Relaxed structures from a DFT study of one Na atom on free-standing graphene with a divacancy whose 4 rim atoms are replaced by O

They can include metastable forms and reference structures, such as a clean host or a free molecule. Learned potentials proposed many of the starting structures, and made any amorphous part.

A slab (C66NaO4), relaxed in r2SCAN+rVV10:
71
Lattice="14.7285 0 0 -7.3642 12.7552 0 0 0 14" pbc="T T F"
C 3.075 3.912 6.324
C 5.534 3.901 6.331
C 1.849 4.62 6.325
C 4.308 4.612 6.313
C 6.761 4.599 6.338
C 1.838 6.038 6.313
C 4.299 6.021 6.3
C 6.752 6.011 6.331
C 0.609 6.744 6.332
C 3.063 6.735 6.298
C 5.523 6.718 6.309
C 3.054 8.144 6.303
C 5.513 8.136 6.313
C 0.6 8.156 6.331
C 4.287 8.843 6.31
C 6.731 8.836 6.345
C 1.828 8.854 6.32
C 4.285 10.248 6.34
C 1.832 10.274 6.339
C 9.217 0.347 6.37
C 11.666 0.305 6.414
C 4.275 0.372 6.388
C 6.747 0.358 6.361
C 11.747 1.721 6.417
C 1.851 1.814 6.396
C 4.306 1.794 6.37
C 6.767 1.771 6.36
C 9.24 1.759 6.378
C 0.643 2.511 6.399
C 3.077 2.508 6.358
C 5.529 2.482 6.352
C 7.999 2.474 6.366
C 10.484 2.45 6.395
C 12.932 2.498 6.431
C -1.818 3.89 6.404
C 0.631 3.92 6.364
C 7.997 3.886 6.361
C 10.461 3.874 6.39
C -0.601 4.628 6.381
C 9.221 4.59 6.374
C 11.672 4.599 6.391
C -3.066 6.024 6.381
C -0.617 6.031 6.361
C 9.214 6.009 6.371
C -1.852 6.747 6.371
C 7.979 6.725 6.355
C 10.428 6.732 6.378
C 7.963 8.128 6.365
C -4.31 8.157 6.381
C -1.86 8.165 6.367
C -3.099 8.882 6.38
C -0.635 8.87 6.352
C 9.18 8.866 6.389
C 6.719 10.245 6.376
C -5.571 10.258 6.415
C -3.122 10.306 6.387
C -0.637 10.282 6.356
C 5.51 10.942 6.375
C -4.385 11.035 6.41
C -1.878 10.997 6.372
C 0.595 10.985 6.35
C 3.056 10.962 6.354
C -1.855 12.409 6.37
C 0.614 12.398 6.359
C 3.086 12.384 6.38
C -4.305 12.451 6.421
O 1.851 0.427 6.49
O -0.558 1.818 6.492
O 7.919 10.939 6.461
O 5.511 12.329 6.465
Na 7.359 12.745 7.702
